Relaxed structures: P63/mmc BaNiO3(11-20) on Fm-3m PbS(100)

2 cells of BaNiO3(11-20) on 5 of PbS(100), with [1-100] along [01-3]; the film is strained by −1.4% and −3.4% in the plane and +1.7% along its normal. The learned potential PET-MAD placed the film on the substrate, for up to three pairs of terminations. DFT then relaxed up to 6 Å on each side of the interface, with the rest of the substrate held and the rest of the film rigid, and the same atoms of each slab alone.

The interface (32 Ba, 32 Ni, 96 O, 40 Pb and 40 S atoms), relaxed in r2SCAN+rVV10:
240
Lattice="4.2033 8.4066 0 -8.4066 4.2033 0 0 0 60.48" pbc="T T F"
Pb -2.097 2.104 7.509
Pb -6.3 6.307 7.509
Pb -2.097 6.307 7.509
Pb 2.106 6.307 7.509
Pb -2.097 10.511 7.509
S -8.4 4.211 7.555
S -4.197 4.211 7.555
S 0.006 4.211 7.555
S -4.197 8.414 7.555
S 0.006 8.414 7.555
S -2.096 2.099 10.286
Pb -4.201 4.201 10.33
Pb 0.003 4.201 10.33
S -6.3 6.302 10.286
S -2.096 6.302 10.286
S 2.107 6.302 10.286
Pb -4.201 8.404 10.33
Pb 0.003 8.404 10.33
S -2.096 10.505 10.286
Pb -4.201 12.607 10.33
S 0 0 13.439
Pb -2.102 2.102 13.439
S -4.203 4.203 13.439
S 0 4.203 13.439
Pb -6.305 6.305 13.439
Pb -2.102 6.305 13.439
Pb 2.102 6.305 13.439
S -4.203 8.407 13.439
S 0 8.407 13.439
Pb -2.102 10.508 13.439
Pb 0 0 16.411
S -2.102 2.102 16.411
Pb -4.203 4.203 16.411
Pb 0 4.203 16.411
S -6.305 6.305 16.411
S -2.102 6.305 16.411
S 2.102 6.305 16.411
Pb -4.203 8.407 16.411
Pb 0 8.407 16.411
S -2.102 10.508 16.411
S 0 0 19.383
Pb -2.102 2.102 19.383
S -4.203 4.203 19.383
S 0 4.203 19.383
Pb -6.305 6.305 19.383
Pb -2.102 6.305 19.383
Pb 2.102 6.305 19.383
S -4.203 8.407 19.383
S 0 8.407 19.383
Pb -2.102 10.508 19.383
Pb 0 0 22.355
S -2.102 2.102 22.355
Pb -4.203 4.203 22.355
Pb 0 4.203 22.355
S -6.305 6.305 22.355
S -2.102 6.305 22.355
S 2.102 6.305 22.355
Pb -4.203 8.407 22.355
Pb 0 8.407 22.355
S -2.102 10.508 22.355
Pb -6.342 6.239 25.289
Pb 2.124 6.374 25.34
S 0 8.392 25.31
Pb -2.133 10.48 25.325
S 0.005 0.014 25.35
Pb -2.082 2.008 25.42
S -4.21 4.221 25.41
S 0.027 4.151 25.411
Pb -2.07 6.35 25.449
S -4.213 8.32 25.482
S 2.054 6.255 28.045
S -2.083 10.516 27.992
Pb -4.216 4.12 28.162
Pb 0.024 4.179 28.162
S -2.129 2.248 28.285
Pb -4.149 8.39 28.338
S -2.137 6.249 28.392
Pb 0.035 8.471 28.525
Pb -4.293 12.136 28.898
S -6.289 6.513 29.165
O 3.023 6.534 30.617
O -1.232 8.629 30.572
O 1.476 8.787 30.574
O -2.769 10.997 30.627
Ba -1.667 2.455 31.74
Ba 1.951 4.427 31.784
Ba -5.853 4.627 31.826
Ba -2.286 6.572 31.767
O 0.509 6.891 31.826
Ni 2.212 7.656 31.815
O 3.905 8.46 31.83
Ni 0.118 8.722 31.802
O -3.666 9.014 31.826
Ni -1.973 9.804 31.784
O -0.261 10.555 31.802
Ni -4.074 10.84 31.872
O -1.263 8.612 33.048
O 2.921 6.498 33.116
O 1.491 8.853 33.062
O -2.665 10.953 33.108
O 0.888 2.3 33.292
O -3.331 4.418 33.274
O -0.594 4.605 33.265
O -4.79 6.737 33.303
O -1.554 2.698 34.54
Ni 0.14 3.456 34.546
Ni -1.959 4.51 34.538
Ba -0.23 0.121 34.625
Ba -4.428 2.22 34.606
O 1.83 4.22 34.563
O -5.747 4.815 34.577
Ni -4.055 5.572 34.56
O -2.359 6.322 34.554
Ni -6.159 6.62 34.568
Ba 0.501 6.804 34.612
Ba -3.701 8.922 34.62
O 0.876 2.314 35.815
O -3.315 4.411 35.803
O -0.6 4.609 35.797
O -4.791 6.72 35.823
O 2.977 6.504 36.208
O -1.226 8.606 36.208
O 1.51 8.83 36.208
O -2.693 10.932 36.208
Ba -1.606 2.596 37.465
Ba 1.889 4.334 37.465
Ba -5.809 4.697 37.465
Ba -2.314 6.435 37.465
O 0.551 6.902 37.466
Ni 2.243 7.668 37.465
O 3.936 8.434 37.464
Ni 0.141 8.72 37.465
O -3.653 9.004 37.466
Ni -1.96 9.77 37.465
O -0.267 10.535 37.464
Ni -4.062 10.821 37.465
O 2.977 6.507 38.724
O -1.226 8.609 38.724
O 1.508 8.831 38.722
O -2.695 10.932 38.722
O 0.875 2.301 39.065
O -3.328 4.403 39.065
O -0.592 4.627 39.065
O -4.795 6.729 39.065
Ba -0.212 0.13 40.322
Ba -4.416 2.232 40.322
O -1.551 2.699 40.323
Ni 0.141 3.465 40.322
O 1.834 4.23 40.321
Ni -1.961 4.516 40.322
O -5.754 4.801 40.323
Ni -4.062 5.566 40.322
O -2.369 6.332 40.321
Ni -6.164 6.618 40.322
Ba 0.496 6.799 40.322
Ba -3.708 8.901 40.322
O 0.875 2.304 41.581
O -3.328 4.405 41.581
O -0.593 4.627 41.579
O -4.797 6.729 41.579
O 2.977 6.504 41.921
O -1.226 8.606 41.921
O 1.51 8.83 41.921
O -2.693 10.932 41.921
Ba -1.606 2.596 43.178
Ba 1.889 4.334 43.178
Ba -5.809 4.697 43.178
Ba -2.314 6.435 43.178
O 0.551 6.902 43.18
Ni 2.243 7.668 43.179
O 3.936 8.434 43.178
Ni 0.141 8.72 43.178
O -3.653 9.004 43.18
Ni -1.96 9.77 43.179
O -0.267 10.535 43.178
Ni -4.062 10.821 43.178
O 2.977 6.507 44.437
O -1.226 8.609 44.437
O 1.508 8.831 44.435
O -2.695 10.932 44.435
O 0.875 2.301 44.778
O -3.328 4.403 44.778
O -0.592 4.627 44.778
O -4.795 6.729 44.778
Ba -0.212 0.13 46.035
Ba -4.416 2.232 46.035
O -1.551 2.699 46.036
Ni 0.141 3.465 46.035
O 1.834 4.23 46.034
Ni -1.961 4.516 46.035
O -5.754 4.801 46.036
Ni -4.062 5.566 46.035
O -2.369 6.332 46.034
Ni -6.164 6.618 46.035
Ba 0.496 6.799 46.035
Ba -3.708 8.901 46.035
O 0.875 2.304 47.294
O -3.328 4.405 47.294
O -0.593 4.627 47.292
O -4.797 6.729 47.292
O 2.981 6.517 47.728
O -1.222 8.619 47.728
O 1.506 8.818 47.728
O -2.698 10.92 47.728
Ba -1.588 2.622 48.878
Ba 1.871 4.306 48.877
Ba -5.791 4.724 48.878
Ba -2.332 6.407 48.877
O 0.546 6.903 48.978
Ni 2.242 7.668 48.986
O 3.939 8.433 48.973
Ni 0.14 8.72 48.986
O -3.657 9.005 48.978
Ni -1.961 9.77 48.986
O -0.265 10.535 48.973
Ni -4.063 10.822 48.986
O 2.976 6.508 50.267
O -1.228 8.61 50.267
O 1.509 8.83 50.264
O -2.694 10.932 50.264
O 0.859 2.283 50.434
O -3.344 4.385 50.434
O -0.585 4.649 50.435
O -4.788 6.751 50.435
Ba 0.399 6.617 51.65
Ba -3.805 8.719 51.65
Ba -0.116 0.315 51.651
Ba -4.319 2.416 51.651
O -1.571 2.68 51.703
Ni 0.135 3.468 51.745
O 1.843 4.253 51.702
Ni -1.967 4.519 51.745
O -5.774 4.782 51.703
Ni -4.069 5.57 51.745
O -2.36 6.355 51.702
Ni -6.17 6.62 51.745
O 0.868 2.31 52.931
O -3.336 4.411 52.931
O -0.6 4.627 52.932
O -4.803 6.729 52.932

The strained slab of P63/mmc BaNiO3(11-20) alone (32 Ba, 32 Ni and 96 O atoms), relaxed in r2SCAN+rVV10:
160
Lattice="4.2033 8.4066 0 -8.4066 4.2033 0 0 0 35.84" pbc="T T F"
O 2.989 6.505 6.758
O -1.214 8.607 6.758
O 1.512 8.806 6.758
O -2.691 10.907 6.758
Ni 2.251 7.655 7.941
Ni 0.149 8.706 7.941
Ni -1.952 9.757 7.941
Ni -4.054 10.808 7.941
Ba -1.688 2.399 8.018
Ba -5.891 4.501 8.018
Ba 1.991 4.503 8.018
Ba -2.212 6.605 8.018
O 0.547 6.874 7.976
O 3.955 8.437 7.976
O -3.657 8.976 7.976
O -0.248 10.539 7.976
O 2.971 6.468 9.251
O -1.233 8.57 9.251
O 1.531 8.843 9.251
O -2.672 10.945 9.251
O 0.89 2.295 9.452
O -3.314 4.397 9.452
O -0.583 4.605 9.452
O -4.786 6.707 9.452
O -1.539 2.692 10.732
Ni 0.154 3.45 10.723
O 1.846 4.208 10.732
Ni -1.948 4.501 10.723
O -5.742 4.794 10.732
Ni -4.05 5.552 10.723
O -2.357 6.31 10.732
Ni -6.151 6.603 10.723
Ba 0.524 6.821 10.764
Ba 3.984 8.488 10.764
Ba -3.68 8.922 10.764
Ba -0.219 10.589 10.764
O 0.891 2.298 11.976
O -3.312 4.4 11.976
O -0.584 4.602 11.976
O -4.787 6.704 11.976
O 2.989 6.49 12.377
O -1.214 8.592 12.377
O 1.522 8.816 12.378
O -2.682 10.918 12.378
Ba -1.594 2.581 13.635
Ba 1.901 4.319 13.634
Ba -5.797 4.683 13.635
Ba -2.302 6.421 13.634
O 0.563 6.888 13.636
Ni 2.255 7.654 13.635
O 3.948 8.419 13.634
Ni 0.153 8.705 13.635
O -3.641 8.99 13.636
Ni -1.948 9.755 13.635
O -0.255 10.521 13.634
Ni -4.05 10.807 13.635
O 2.989 6.493 14.894
O -1.214 8.594 14.894
O 1.52 8.816 14.892
O -2.683 10.918 14.892
O 0.887 2.287 15.234
O -3.316 4.388 15.234
O -0.58 4.613 15.234
O -4.783 6.714 15.234
Ba -0.2 0.116 16.491
Ba -4.404 2.217 16.491
O -1.539 2.685 16.492
Ni 0.153 3.45 16.492
O 1.846 4.216 16.491
Ni -1.949 4.502 16.491
O -5.742 4.786 16.492
Ni -4.05 5.552 16.492
O -2.357 6.317 16.491
Ni -6.152 6.604 16.491
Ba 0.508 6.785 16.491
Ba -3.695 8.886 16.491
O -0.581 4.613 17.748
O -4.785 6.715 17.748
O 0.887 2.289 17.75
O -3.316 4.391 17.75
O 2.989 6.49 18.091
O -1.214 8.592 18.091
O 1.522 8.816 18.091
O -2.682 10.918 18.091
Ba -1.594 2.581 19.348
Ba 1.901 4.319 19.348
Ba -5.797 4.683 19.348
Ba -2.302 6.421 19.348
O 0.563 6.888 19.349
Ni 2.255 7.654 19.348
O 3.948 8.419 19.347
Ni 0.153 8.705 19.348
O -3.641 8.99 19.349
Ni -1.948 9.755 19.348
O -0.255 10.521 19.347
Ni -4.05 10.807 19.348
O 2.989 6.493 20.607
O -1.214 8.594 20.607
O 1.52 8.816 20.605
O -2.683 10.918 20.605
O 0.887 2.287 20.948
O -3.316 4.388 20.948
O -0.58 4.613 20.948
O -4.783 6.714 20.948
Ba -0.2 0.116 22.204
Ba -4.404 2.217 22.204
O -1.539 2.685 22.206
Ni 0.153 3.45 22.205
O 1.846 4.216 22.204
Ni -1.949 4.502 22.205
O -5.742 4.786 22.206
Ni -4.05 5.552 22.205
O -2.357 6.317 22.204
Ni -6.152 6.604 22.205
Ba 0.508 6.785 22.205
Ba -3.695 8.886 22.205
O 0.887 2.289 23.464
O -3.316 4.391 23.464
O -0.581 4.613 23.462
O -4.785 6.715 23.462
O 2.993 6.503 23.898
O -1.21 8.604 23.898
O 1.518 8.804 23.897
O -2.686 10.906 23.897
Ba -1.576 2.607 25.048
Ba 1.883 4.291 25.047
Ba -5.779 4.709 25.048
Ba -2.32 6.393 25.047
O 0.559 6.889 25.147
O 3.951 8.419 25.142
O -3.645 8.99 25.147
O -0.253 10.521 25.142
Ni 2.254 7.654 25.156
Ni 0.152 8.706 25.155
Ni -1.949 9.756 25.156
Ni -4.051 10.807 25.155
O 2.988 6.494 26.436
O -1.216 8.595 26.436
O 1.521 8.816 26.433
O -2.682 10.917 26.433
O 0.871 2.268 26.604
O -3.332 4.37 26.604
O -0.573 4.635 26.605
O -4.776 6.736 26.605
Ba -0.104 0.3 27.82
Ba -4.307 2.402 27.82
Ba 0.411 6.603 27.82
Ba -3.793 8.705 27.82
O -1.559 2.666 27.872
Ni 0.147 3.454 27.914
O 1.855 4.239 27.871
Ni -1.955 4.504 27.915
O -5.762 4.767 27.872
Ni -4.057 5.556 27.914
O -2.348 6.341 27.871
Ni -6.158 6.606 27.915
O 0.88 2.295 29.1
O -3.324 4.397 29.1
O -0.588 4.613 29.101
O -4.791 6.714 29.101
